Relaxed structures from a DFT study of Cu on Al's site in YAl3N4 (Cm)

They can include metastable forms and reference structures, such as a clean host or a free molecule. Learned potentials proposed many of the starting structures, and made any amorphous part.

A periodic cell (Al26CuN36Y9, charge +2, atomic moments summing to 1.5 μB), relaxed in r2SCAN:
72
Lattice="0 -9.8123 0 9.1326 0 5.0285 -8.6343 -4.9061 5.0669" pbc="T T T"
N 0.119 -8.253 1.237
N 0.115 -1.564 1.239
N 0.12 -4.906 1.383
Al 1.828 -8.191 2.014
Al 1.826 -1.621 2.013
Al 1.842 -4.907 2.083
Al -1.327 -8.185 2.435
Al -1.328 -1.628 2.438
Al -1.373 -4.909 2.464
Al 4.377 -9.815 2.676
N -1.235 -9.812 3.407
N 4.597 -8.116 3.444
N 4.718 -4.908 3.393
N -1.287 -6.56 3.492
N -1.291 -3.26 3.493
N 4.592 -1.7 3.45
N 1.258 -8.195 3.845
N 1.253 -1.615 3.842
N -4.604 -9.81 3.938
N 1.304 -4.904 3.951
N -4.512 -6.526 4.052
N -4.517 -3.286 4.052
Al 0.382 -9.811 4.394
Al 0.411 -6.574 4.389
Al 6.333 -4.908 4.436
Al 0.407 -3.239 4.387
Al -5.468 -11.45 4.485
Al -5.471 -8.171 4.486
Al 6.175 -8.012 4.492
Al -5.5 -4.908 4.502
Al 6.172 -1.802 4.496
Y -2.693 -9.814 5.021
Y 3.08 -11.498 5.096
Y -8.598 -11.431 5.063
Y -8.598 -8.192 5.06
Y 3.088 -8.128 5.093
Y 3.252 -4.911 5.069
Y -2.616 -6.391 5.263
Y -2.624 -3.416 5.26
N 3.367 -9.814 6.345
N 0.254 -12.891 6.387
N -2.569 -11.503 6.376
N -2.573 -8.122 6.376
N 0.248 -6.731 6.387
N 3.427 -6.52 6.446
N 3.43 -3.296 6.444
N -5.845 -11.443 6.488
N 0.12 -9.81 6.487
N -5.846 -8.183 6.488
N 6.05 -8.182 6.454
N -5.739 -4.907 6.524
N 6.057 -4.908 6.481
N 6.051 -1.635 6.459
Cu -0.317 -4.901 6.648
Al -0.817 -11.412 7.105
Al 5.07 -9.814 7.093
Al -0.821 -8.211 7.107
Al 5.129 -6.528 7.179
Al 5.129 -3.286 7.181
N -2.096 -4.918 7.428
Al -4.115 -11.421 7.467
Al 1.919 -9.812 7.508
Al -4.116 -8.204 7.468
Al 1.935 -6.561 7.523
Al 1.941 -3.252 7.526
N 2.047 -11.441 8.492
N 2.046 -8.184 8.489
N 1.985 -4.908 8.533
N -1.832 -4.907 8.77
N -1.41 -11.455 8.975
N -1.414 -8.171 8.976
Y 0.261 -4.91 9.917

A periodic cell (Al26CuN36Y9, charge +4), relaxed in r2SCAN:
72
Lattice="0 -9.8123 0 9.1326 0 5.0285 -8.6343 -4.9061 5.0669" pbc="T T T"
N 0.148 -8.235 1.289
N 0.197 -4.943 1.335
N 0.145 -1.623 1.288
Al 1.867 -8.251 2.008
Al 1.959 -4.924 1.975
Al 1.859 -1.606 2.014
Al -1.395 -8.271 2.333
Al -1.401 -4.933 2.306
Al -1.391 -1.592 2.344
Al 4.548 -3.286 2.511
Al 4.476 -0.049 2.534
N -1.318 -6.57 3.262
N -1.318 -3.291 3.261
N -1.249 -9.831 3.4
N 4.641 -8.217 3.481
N 4.65 -4.952 3.461
N 4.62 -1.685 3.509
Al 0.432 -6.548 3.693
N 1.281 -4.913 3.803
Al 0.423 -3.28 3.753
N 1.249 -8.182 3.865
N -4.705 -6.613 3.942
N 1.241 -1.64 3.862
N -4.676 -13.072 3.963
N -4.57 -9.829 4.01
N 7.155 -6.581 3.996
N 7.125 -3.334 4.059
N 7.042 -9.873 4.16
Al 0.366 -9.815 4.329
Al 6.228 -8.216 4.525
Al 6.229 -4.972 4.534
Al -5.451 -11.375 4.619
Al -5.472 -8.299 4.611
Al 6.205 -1.688 4.56
Al -5.367 -4.939 4.747
Y -2.724 -6.664 4.955
Y -2.692 -3.296 4.995
Y 3.1 -11.498 5.102
Y -2.664 -9.858 5.057
Y 3.123 -8.194 5.076
Y 3.119 -4.932 5.074
N -2.926 -5.003 6.238
N -2.581 -11.517 6.418
N 3.335 -9.837 6.402
N -2.586 -8.194 6.436
N 3.477 -6.558 6.37
N 3.505 -3.323 6.379
N 0.091 -12.865 6.506
N -5.791 -11.485 6.537
N -5.794 -8.185 6.534
N 6.007 -8.23 6.497
N 6.043 -4.949 6.471
N 6.009 -1.641 6.519
N 0.07 -9.81 6.634
N -5.823 -4.933 6.6
N -0.001 -4.202 6.671
Al 5.188 -6.589 7.049
Al 5.041 -9.84 7.134
Al 5.209 -3.291 7.062
Al -1.003 -11.291 7.271
Al -1.106 -8.526 7.366
Cu -1.435 -5.049 7.368
Al -4.068 -11.51 7.563
Al 1.928 -9.83 7.571
Al 2.703 -6.565 7.977
Al 2.731 -3.29 7.983
N 2.116 -11.452 8.56
N 2.088 -8.215 8.562
N 2.236 -4.925 8.65
Y 0.482 -4.931 9.947
Y 0.514 -11.489 10.058
Y 0.504 -8.193 10.075

A periodic cell (Al26CuN36Y9, charge -1, atomic moments summing to 0.8 μB), relaxed in r2SCAN:
72
Lattice="0 -9.8123 0 9.1326 0 5.0285 -8.6343 -4.9061 5.0669" pbc="T T T"
N 0.14 -8.203 1.303
N 0.161 -4.907 1.336
N 0.139 -1.612 1.303
Al 1.847 -8.195 2.057
Al 1.863 -4.906 2.081
Al 1.846 -1.617 2.055
Al -1.325 -8.177 2.445
Al -1.319 -4.906 2.448
Al -1.325 -1.634 2.446
Al 4.542 -0.001 2.502
N -1.214 -9.812 3.436
N -1.19 -6.539 3.426
N 4.715 -4.907 3.423
N -1.191 -3.273 3.425
N 4.66 -8.148 3.465
N 4.659 -1.665 3.467
N 1.287 -8.195 3.898
N 1.315 -4.905 3.944
N 1.286 -1.615 3.896
N -4.624 -9.812 3.973
N -4.593 -6.537 3.997
N -4.59 -3.276 4.001
N 7.064 -9.812 4.058
Al 0.403 -9.812 4.444
Al 6.335 -4.908 4.444
Al -5.5 -11.457 4.486
Al -5.501 -8.169 4.486
Al 6.28 -8.156 4.48
Al 0.424 -6.557 4.46
Al -5.512 -4.907 4.489
Al 0.424 -3.254 4.46
Al 6.279 -1.657 4.481
Y 3.158 -11.462 5.068
Y -2.699 -9.814 5.058
Y 3.161 -8.168 5.067
Y -2.649 -6.525 5.093
Y 3.235 -4.908 5.054
Y -2.643 -3.293 5.098
N 0.212 -12.927 6.409
N -2.563 -11.448 6.411
N 3.368 -9.815 6.389
N -2.565 -8.179 6.41
N 0.21 -6.697 6.411
N 3.393 -6.535 6.404
N 3.394 -3.282 6.406
N -5.819 -11.451 6.514
N 0.119 -9.811 6.508
N -5.818 -8.174 6.514
N 6.029 -8.166 6.53
N -5.818 -4.906 6.52
N -2.656 -4.912 6.458
N 6.047 -4.906 6.499
N 6.03 -1.647 6.531
Al -0.828 -11.452 7.115
Al 5.073 -9.813 7.13
Al -0.831 -8.174 7.117
Al 5.086 -6.539 7.152
Cu -0.88 -4.93 7.206
Al 5.086 -3.274 7.155
Al -4.057 -11.45 7.509
Al 1.887 -9.813 7.503
Al -4.057 -8.175 7.511
Al 1.867 -6.551 7.463
Al 1.864 -3.264 7.463
N 2.022 -11.451 8.487
N 2.021 -8.176 8.486
N 2.008 -4.908 8.465
N -1.419 -11.453 9.004
N -1.421 -8.172 9.005
Y 0.437 -4.907 10.016
Y 0.514 -11.447 10.084
Y 0.513 -8.179 10.083

A periodic cell (Al26CuN36Y9, charge +1, atomic moments summing to 0.8 μB), relaxed in r2SCAN:
72
Lattice="0 -9.8123 0 9.1326 0 5.0285 -8.6343 -4.9061 5.0669" pbc="T T T"
N 0.115 -8.256 1.23
N 0.118 -1.553 1.227
N 0.119 -4.906 1.393
Al 1.831 -8.205 2.01
Al 1.833 -1.605 2.01
Al 1.842 -4.906 2.088
Al -1.327 -8.181 2.434
Al -1.326 -1.626 2.428
Al -1.374 -4.908 2.48
Al 4.459 -9.804 2.654
N -1.227 -9.813 3.404
N 4.709 -4.908 3.409
N 4.572 -8.096 3.463
N -1.285 -6.556 3.5
N -1.284 -3.254 3.492
N 4.573 -1.715 3.453
N 1.257 -8.197 3.84
N 1.256 -1.614 3.842
N -4.61 -9.81 3.935
N 1.31 -4.905 3.959
N -4.506 -6.519 4.071
N -4.516 -3.282 4.058
Al 0.385 -9.811 4.396
Al 6.19 -8.053 4.444
Al 0.407 -6.579 4.397
Al 6.334 -4.906 4.441
Al 0.406 -3.235 4.394
Al 6.197 -1.757 4.438
Al -5.468 -11.453 4.49
Al -5.464 -8.164 4.492
Al -5.497 -4.907 4.513
Y -2.697 -9.813 5.006
Y 3.09 -11.493 5.089
Y -8.607 -11.427 5.069
Y -8.602 -8.196 5.068
Y 3.085 -8.127 5.098
Y 3.258 -4.911 5.082
Y -2.59 -6.396 5.343
Y -2.612 -3.416 5.3
N 3.368 -9.813 6.349
N 0.243 -12.881 6.392
N -2.577 -11.478 6.384
N -2.573 -8.166 6.389
N 0.256 -6.751 6.388
N -5.848 -11.44 6.491
N 0.127 -9.816 6.49
N -5.848 -8.184 6.491
N 6.054 -8.181 6.454
N 3.432 -6.52 6.461
N -5.728 -4.902 6.532
N 6.055 -4.905 6.489
N 3.424 -3.29 6.451
N 6.051 -1.631 6.45
Cu -0.283 -4.903 6.633
Al -0.825 -11.411 7.112
Al 5.077 -9.81 7.085
Al -0.816 -8.218 7.114
Al 5.137 -6.531 7.196
Al 5.131 -3.277 7.185
N -2.197 -4.973 7.281
Al -4.116 -11.42 7.48
Al 1.922 -9.814 7.514
Al -4.117 -8.21 7.479
Al 1.927 -6.566 7.524
Al 1.931 -3.247 7.528
N 2.044 -11.44 8.501
N 2.048 -8.185 8.498
N 1.976 -4.906 8.538
N -1.856 -4.908 8.704
N -1.412 -11.445 8.977
N -1.409 -8.179 8.978
Y 0.207 -4.903 9.88

A periodic cell (Al26CuN36Y9, charge +3, atomic moments summing to 0.7 μB), relaxed in r2SCAN:
72
Lattice="0 -9.8123 0 9.1326 0 5.0285 -8.6343 -4.9061 5.0669" pbc="T T T"
N 0.107 -8.129 1.325
N 0.1 -4.931 1.349
N 0.112 -1.648 1.325
Al 1.788 -8.122 2.08
Al 1.806 -4.916 2.078
Al 1.793 -1.7 2.068
Al -1.378 -8.181 2.434
Al -1.389 -4.966 2.437
Al -1.402 -1.613 2.395
Al 4.201 -9.811 2.646
N 4.717 -8.196 3.308
N -1.213 -9.823 3.391
N 4.648 -4.888 3.443
N -1.416 -3.273 3.376
N 4.671 -1.596 3.382
N -1.299 -6.591 3.529
N 1.323 -8.21 3.933
N 1.201 -4.915 3.936
N 1.236 -1.684 3.918
N -4.622 -9.805 3.957
N -4.783 -3.298 3.957
N 7.126 -9.846 4.072
N -4.453 -6.564 4.101
Al 0.29 -3.284 4.186
Al 0.39 -9.837 4.421
Al 0.398 -6.609 4.441
Al -5.486 -8.178 4.517
Al 6.301 -8.197 4.451
Al 6.266 -4.919 4.467
Al 6.276 -1.662 4.494
Al -5.521 -11.331 4.598
Al -5.491 -5.065 4.581
Y -2.698 -9.639 4.972
Y -8.625 -14.702 5.071
Y -2.852 -13.039 5.064
Y 3.252 -8.16 5.07
Y 3.13 -4.941 5.072
Y 3.144 -1.707 5.064
Y -2.536 -6.261 5.311
N -0.405 -3.218 6.141
N -1.09 -4.284 6.218
N -2.696 -11.346 6.286
N 3.329 -9.846 6.346
N -2.56 -8.04 6.408
N 0.247 -6.777 6.441
N 3.421 -6.554 6.443
N 3.496 -3.32 6.37
N -5.85 -11.43 6.544
N 0.072 -9.871 6.513
N -5.842 -8.196 6.527
N 5.996 -8.191 6.476
N 6.059 -4.964 6.481
N -5.871 -4.925 6.525
N 6.003 -1.642 6.472
Al -1.045 -11.303 7.126
Al 5.037 -9.831 7.102
Al -0.848 -8.248 7.148
Al 5.213 -3.314 7.058
Al 5.12 -6.56 7.185
Al -4.121 -11.385 7.482
Al 1.892 -9.844 7.51
Al -4.093 -8.177 7.488
Al 1.937 -6.616 7.52
Cu -0.666 -5.504 7.55
Al 2.652 -3.312 7.949
N 2.066 -11.458 8.527
N 2.042 -8.219 8.512
N 2.086 -4.994 8.541
N -1.506 -11.465 8.947
N -1.469 -8.201 9.005
Y 0.452 -11.432 10.028
Y 0.483 -8.196 10.078

A periodic cell (Al53CuN72Y18), relaxed in r2SCAN:
144
Lattice="-6.4205 -3.2708 -10.0826 -5.9223 -11.4476 0.0128 -11.8446 6.5415 0.0256" pbc="T T T"
N -12.172 -13.026 -8.816
N -18.085 1.582 -8.797
N -12.196 -9.785 -8.739
N -18.129 -8.186 -8.702
N -12.181 -6.533 -8.731
N -18.116 -4.931 -8.703
N -12.163 -3.281 -8.713
N -18.109 -1.654 -8.719
N -12.187 -0.002 -8.729
N -15.46 -9.812 -8.595
N -21.373 -8.18 -8.627
N -9.509 -8.18 -8.619
N -15.445 -6.544 -8.581
N -21.344 -4.88 -8.633
N -9.503 -4.919 -8.625
N -15.445 -3.278 -8.59
N -9.522 -1.624 -8.635
N -15.414 -0.036 -8.636
Al -22.307 -6.49 -8.063
Al -16.376 1.577 -8.071
Al -10.491 -9.797 -8.002
Al -16.422 -8.175 -7.966
Al -10.479 -6.548 -7.99
Al -16.412 -4.921 -7.966
Al -10.456 -3.277 -7.983
Al -16.407 -1.655 -7.978
Al -10.489 0.011 -7.983
Al -7.727 -4.977 -7.724
Al -7.739 -1.567 -7.733
Al -13.684 -9.79 -7.635
Al -19.614 -8.183 -7.599
Al -13.661 -6.532 -7.615
Al -19.6 -4.912 -7.601
Al -13.663 -3.277 -7.623
Al -19.597 -1.652 -7.62
Al -13.66 -0.016 -7.613
N -7.585 -3.27 -6.886
N -13.57 -11.437 -6.655
N -7.635 -6.554 -6.658
N -13.555 -8.166 -6.632
N -19.525 -6.549 -6.597
N -13.51 -4.894 -6.628
N -19.473 -3.278 -6.623
N -13.511 -1.654 -6.633
N -13.594 1.624 -6.617
N -5.162 -1.51 -6.263
Cu -5.827 -3.275 -6.15
N -17 1.504 -6.232
N -11.054 -9.788 -6.129
N -17.002 -8.183 -6.104
N -11.039 -6.539 -6.124
N -16.982 -4.927 -6.1
N -10.925 -3.269 -6.086
N -16.964 -1.668 -6.105
N -11.056 0.008 -6.119
Al -11.97 -11.392 -5.612
Al -11.941 -8.161 -5.608
Al -17.89 -6.551 -5.583
Al -11.89 -4.887 -5.599
Al -17.861 -3.292 -5.591
Al -11.892 -1.655 -5.599
Al -17.883 -0.064 -5.588
Al -11.964 1.631 -5.598
Y -8.901 -3.274 -5.067
Y -9.126 -9.815 -5.04
Y -15.062 -8.188 -5.03
Y -9.122 -6.53 -5.027
Y -15.032 -4.913 -5.041
Y -15.019 -1.636 -5.034
Y -3.3 -1.65 -5.046
Y -9.13 -0.021 -5.031
Y -15.131 1.651 -5.027
N -8.981 -11.463 -3.703
N -8.981 -8.175 -3.696
N -14.892 -6.546 -3.694
N -8.965 -4.883 -3.685
N -14.89 -3.277 -3.694
N -8.963 -1.665 -3.686
N -14.894 0.015 -3.698
N -8.969 1.62 -3.699
N -14.939 3.269 -3.662
N -12.228 -8.179 -3.573
N -18.16 -6.553 -3.551
N -6.306 -6.546 -3.574
N -12.219 -4.906 -3.57
N -18.158 -3.278 -3.559
N -12.224 -1.638 -3.572
N -6.303 -0.004 -3.578
N -12.234 1.637 -3.568
N -6.346 -3.276 -3.179
Al -7.277 -8.178 -2.96
Al -13.186 -6.543 -2.952
Al -13.185 -3.275 -2.95
Al -7.265 1.626 -2.955
Al -19.119 -4.917 -2.937
Al -7.278 -4.888 -2.876
Al -7.275 -1.66 -2.876
Al -13.186 0.005 -2.95
Al -13.219 3.267 -2.948
Al -10.466 -8.176 -2.585
Al -16.38 -6.549 -2.589
Al -10.454 -4.892 -2.584
Al -16.378 -3.278 -2.591
Al -10.453 -1.65 -2.585
Al -16.368 0 -2.573
Al -4.532 -0.003 -2.586
Al -10.459 1.628 -2.598
Al -4.568 -3.274 -2.524
N -10.336 -9.81 -1.601
N -10.355 -6.542 -1.602
N -16.258 -4.913 -1.608
N -4.379 -4.946 -1.575
N -10.342 -3.269 -1.578
N -16.234 -1.645 -1.617
N -4.377 -1.607 -1.572
N -10.341 0.003 -1.604
N -10.311 3.264 -1.626
N -7.85 -8.175 -1.091
N -13.756 -6.547 -1.085
N -13.755 -3.279 -1.086
N -13.734 -0.009 -1.082
N -1.899 0.01 -1.104
N -7.821 1.626 -1.085
N -13.762 3.265 -1.074
N -7.888 -4.938 -1.024
N -7.878 -1.609 -1.022
Al -8.719 -9.81 -0.584
Al -8.753 -6.553 -0.55
Al -14.644 -4.913 -0.588
Al -14.631 -1.636 -0.585
Al -2.781 -1.628 -0.578
Al -8.737 0.009 -0.552
Al -8.708 3.257 -0.593
Al -8.735 -3.271 -0.538
Al -14.632 1.618 -0.547
Y -5.903 -8.116 -0.058
Y -11.84 -6.542 0.021
Y -17.741 -4.908 0.012
Y -5.925 -4.881 -0.019
Y -11.844 -3.286 0.025
Y -5.915 -1.631 -0.008
Y -11.822 -0.028 0.023
Y -5.894 1.623 0.013
Y -11.82 3.216 -0.04

A periodic cell (Al53CuN72Y18, charge +2, atomic moments summing to 1.5 μB), relaxed in r2SCAN:
144
Lattice="-6.4205 -3.2708 -10.0826 -5.9223 -11.4476 0.0128 -11.8446 6.5415 0.0256" pbc="T T T"
Y -12.329 -1.647 -10.057
Y -18.255 3.252 -10.038
N -18.132 1.525 -8.797
N -12.259 -13.09 -8.668
N -12.233 -9.846 -8.74
N -18.148 -8.231 -8.715
N -12.163 -6.536 -8.733
N -18.121 -4.953 -8.74
N -21.403 -4.921 -8.653
N -12.133 -3.291 -8.714
N -18.131 -1.71 -8.745
N -12.227 0.016 -8.735
N -15.461 -9.813 -8.6
N -21.435 -8.201 -8.6
N -9.538 -8.219 -8.64
N -15.443 -6.556 -8.606
N -15.438 -3.293 -8.619
N -9.534 -1.599 -8.579
N -15.451 -0.041 -8.61
N -9.425 -4.918 -8.516
Al -16.394 1.57 -8.157
Al -10.518 -9.826 -7.994
Al -16.439 -8.186 -7.973
Al -10.483 -6.579 -7.959
Al -16.415 -4.937 -7.996
Al -10.46 -3.287 -7.954
Al -16.424 -1.693 -7.996
Al -10.562 0.062 -7.956
Al -22.342 -6.521 -7.946
Al -7.853 -1.175 -7.866
Al -7.699 -5.279 -7.71
Al -19.631 -1.798 -7.656
Al -13.705 -9.72 -7.624
Al -19.626 -8.217 -7.602
Al -13.654 -6.512 -7.62
Al -19.614 -4.965 -7.644
Al -13.657 -3.282 -7.638
Al -13.681 -0.017 -7.597
N -19.488 -6.58 -6.653
N -13.588 -11.339 -6.577
N -13.561 -8.127 -6.627
N -7.689 -6.782 -6.621
N -13.483 -4.881 -6.639
N -19.478 -3.375 -6.627
N -13.499 -1.672 -6.65
N -13.672 1.614 -6.574
N -6.559 -4.251 -6.218
N -5.04 -1.412 -6.156
N -17.307 1.501 -6.247
N -11.062 -9.747 -6.127
N -17.011 -8.211 -6.114
N -11.042 -6.536 -6.113
N -16.955 -4.958 -6.127
N -10.851 -3.264 -6.071
N -16.941 -1.722 -6.112
N -11.096 0.023 -6.114
Al -11.938 -11.348 -5.57
Al -11.95 -8.141 -5.597
Al -17.867 -6.569 -5.623
Al -11.868 -4.873 -5.596
Al -17.854 -3.356 -5.606
Al -11.883 -1.666 -5.603
Al -12.013 1.634 -5.576
Al -17.967 -0.263 -5.537
Y -8.735 -3.299 -5.206
Y -15.011 -4.91 -5.058
Cu -5.903 -2.763 -5.137
Y -15.31 1.681 -5.078
Y -9.127 -9.803 -5.039
Y -15.075 -8.18 -5.029
Y -20.908 -6.515 -4.984
Y -9.157 -6.54 -4.989
Y -14.986 -1.638 -5.034
Y -9.185 -0.013 -5.003
N -8.94 -4.795 -3.754
N -8.946 -1.749 -3.771
N -14.904 0.073 -3.755
N -8.97 -11.419 -3.659
N -8.96 -8.179 -3.665
N -14.899 -6.533 -3.691
N -14.88 -3.283 -3.698
N -8.954 1.632 -3.698
N -14.924 3.235 -3.692
N -12.22 -8.167 -3.56
N -18.178 -6.553 -3.57
N -6.31 -6.558 -3.594
N -12.204 -4.903 -3.58
N -18.143 -3.285 -3.568
N -12.229 -1.636 -3.594
N -12.209 1.641 -3.557
N -6.302 0.015 -3.545
N -6.297 -3.25 -3.27
Al -13.19 -6.533 -2.958
Al -13.176 -3.278 -2.958
Al -13.192 0.025 -2.984
Al -13.208 3.244 -2.968
Al -7.258 -8.202 -2.939
Al -19.101 -4.904 -2.922
Al -7.266 -4.89 -2.901
Al -7.295 -1.623 -2.89
Al -7.262 1.647 -2.944
Al -10.462 -8.166 -2.58
Al -16.39 -6.538 -2.592
Al -10.432 -4.862 -2.619
Al -16.372 -3.284 -2.61
Al -10.439 -1.683 -2.633
Al -16.347 0.004 -2.588
Al -4.528 0.013 -2.568
Al -10.446 1.628 -2.605
Al -4.489 -3.265 -2.503
N -16.213 -1.638 -1.652
N -10.309 -0.021 -1.655
N -10.327 -9.788 -1.569
N -10.297 -6.514 -1.633
N -16.288 -4.9 -1.587
N -4.399 -4.943 -1.587
N -10.326 -3.269 -1.598
N -4.366 -1.609 -1.552
N -10.308 3.269 -1.631
N -7.78 -8.182 -1.051
N -13.761 -6.535 -1.081
N -7.842 -4.918 -1.065
N -13.75 -3.287 -1.089
N -7.864 -1.621 -1.059
N -13.74 -0.01 -1.111
N -1.887 0.011 -1.077
N -7.825 1.635 -1.078
N -13.779 3.256 -1.084
Al -8.701 -9.803 -0.606
Al -8.71 -6.544 -0.562
Al -14.655 -4.908 -0.596
Al -8.729 -3.273 -0.556
Al -14.616 -1.646 -0.599
Al -2.757 -1.63 -0.58
Al -8.729 0.004 -0.576
Al -14.643 1.596 -0.554
Al -8.707 3.264 -0.604
Y -11.827 3.161 -0.078
Y -5.803 -8.189 -0.042
Y -11.819 -6.555 -0.03
Y -5.906 -4.906 0.008
Y -11.829 -3.323 0.005
Y -5.922 -1.639 -0.005
Y -11.806 -0.073 -0.039

A periodic cell (Al53CuN72Y18, charge +4), relaxed in r2SCAN:
144
Lattice="-6.4205 -3.2708 -10.0826 -5.9223 -11.4476 0.0128 -11.8446 6.5415 0.0256" pbc="T T T"
Y -12.31 -1.618 -10.051
Y -18.233 -6.535 -10.042
Y -18.326 0.058 -10.04
Y -18.198 3.275 -9.93
N -12.201 -6.523 -8.764
N -12.16 -13.026 -8.682
N -12.199 -9.779 -8.729
N -18.138 -8.185 -8.699
N -21.306 -8.106 -8.668
N -18.105 -4.88 -8.71
N -12.155 -3.285 -8.73
N -18.126 -1.577 -8.722
N -9.577 -1.582 -8.652
N -15.364 -0.052 -8.659
N -12.231 0.05 -8.728
N -15.47 -9.807 -8.59
N -9.491 -8.168 -8.574
N -15.463 -6.54 -8.627
N -9.46 -4.935 -8.604
N -21.322 -4.833 -8.648
N -15.459 -3.253 -8.615
N -17.918 1.599 -8.494
Al -16.106 1.633 -8.41
Al -10.498 -9.781 -7.978
Al -16.434 -8.179 -7.973
Al -10.512 -6.533 -8.006
Al -22.235 -6.414 -8.024
Al -16.398 -4.909 -7.978
Al -10.455 -3.252 -7.967
Al -16.404 -1.634 -7.989
Al -10.542 0.047 -7.992
Al -7.854 -1.525 -7.728
Al -13.702 -9.768 -7.63
Al -19.581 -8.15 -7.565
Al -13.688 -6.52 -7.637
Al -19.582 -4.877 -7.608
Al -7.72 -4.935 -7.596
Al -13.67 -3.272 -7.644
Al -19.594 -1.656 -7.595
Al -13.661 -0.006 -7.582
N -7.801 -3.226 -6.866
N -13.566 -4.885 -6.657
N -13.554 -1.656 -6.653
N -13.588 -11.406 -6.639
N -13.609 -8.143 -6.636
N -19.493 -6.504 -6.613
N -19.453 -3.256 -6.586
N -7.61 -6.549 -6.541
N -13.785 1.645 -6.548
N -10.856 -12.755 -6.216
N -11.119 -6.512 -6.172
N -11.06 -9.722 -6.123
N -17.059 -8.207 -6.115
N -16.952 -4.942 -6.11
N -11.01 -3.256 -6.1
Cu -6.102 -2.767 -6.15
N -16.945 -1.69 -6.078
N -11.147 0.031 -6.144
Al -11.957 -11.328 -5.641
Al -11.994 -8.138 -5.625
Al -17.866 -6.545 -5.606
Al -11.96 -4.872 -5.632
Al -17.845 -3.373 -5.566
Al -11.943 -1.638 -5.619
Al -12.053 1.634 -5.579
Al -6.276 -7.037 -5.372
Y -9.065 -3.276 -5.059
Y -9.213 0.039 -5.084
Y -15.484 1.675 -5.063
Y -9.138 -9.856 -5.023
Y -15.119 -8.18 -5.029
Y -9.269 -6.571 -5.047
Y -15.025 -4.916 -5.016
Y -14.982 -1.628 -4.998
Y -15.01 4.883 -4.97
N -5.945 -3.622 -4.505
N -14.917 0.127 -3.754
N -8.95 -8.187 -3.694
N -14.911 -6.561 -3.668
N -8.998 -4.939 -3.7
N -14.897 -3.273 -3.669
N -9.006 -1.609 -3.729
N -8.946 1.631 -3.694
N -14.755 3.125 -3.748
N -8.921 -11.473 -3.643
N -12.206 -8.16 -3.573
N -12.237 -4.909 -3.585
N -12.264 -1.617 -3.595
N -6.281 0.011 -3.56
N -12.141 1.609 -3.557
N -18.118 -6.554 -3.546
N -6.295 -6.611 -3.507
N -18.134 -3.299 -3.533
N -6.492 -3.31 -3.501
Al -13.196 -6.548 -2.96
Al -13.18 -3.267 -2.95
Al -13.185 0.047 -2.976
Al -7.249 1.684 -2.959
Al -13.028 3.221 -3.029
Al -7.303 -8.311 -2.875
Al -19.068 -4.937 -2.874
Al -7.496 -5.285 -2.788
Al -7.459 -1.319 -2.848
Al -10.456 -8.187 -2.572
Al -10.506 -4.908 -2.579
Al -16.37 -3.277 -2.558
Al -10.499 -1.642 -2.599
Al -4.498 -0.007 -2.576
Al -10.42 1.607 -2.568
Al -16.37 -6.541 -2.542
Al -16.284 -0.008 -2.506
Al -3.704 -3.306 -2.146
N -10.317 -9.826 -1.591
N -10.337 -6.553 -1.59
N -10.342 -3.274 -1.616
N -16.21 -1.636 -1.589
N -4.303 -1.637 -1.58
N -10.308 -0.024 -1.599
N -16.291 -4.9 -1.543
N -4.319 -4.948 -1.528
N -10.389 3.249 -1.549
N -13.798 -6.549 -1.092
N -13.718 -3.264 -1.092
N -7.851 -1.619 -1.055
N -13.709 -0.016 -1.094
N -7.814 1.62 -1.096
N -13.862 3.256 -1.113
N -7.828 -8.183 -1.042
N -7.884 -4.959 -1.021
N -1.832 0.022 -1.017
Al -14.616 -4.869 -0.641
Al -8.753 -3.271 -0.555
Al -14.594 -1.64 -0.571
Al -8.711 3.23 -0.628
Al -8.722 -9.805 -0.54
Al -8.774 -6.586 -0.478
Al -2.761 -1.529 -0.467
Al -8.732 0.019 -0.522
Al -14.596 1.512 -0.414
Y -5.866 -8.149 0.002
Y -11.873 -6.517 -0.002
Y -5.916 -4.889 -0.011
Y -5.883 -1.622 -0.032
Y -11.783 0.015 0.016
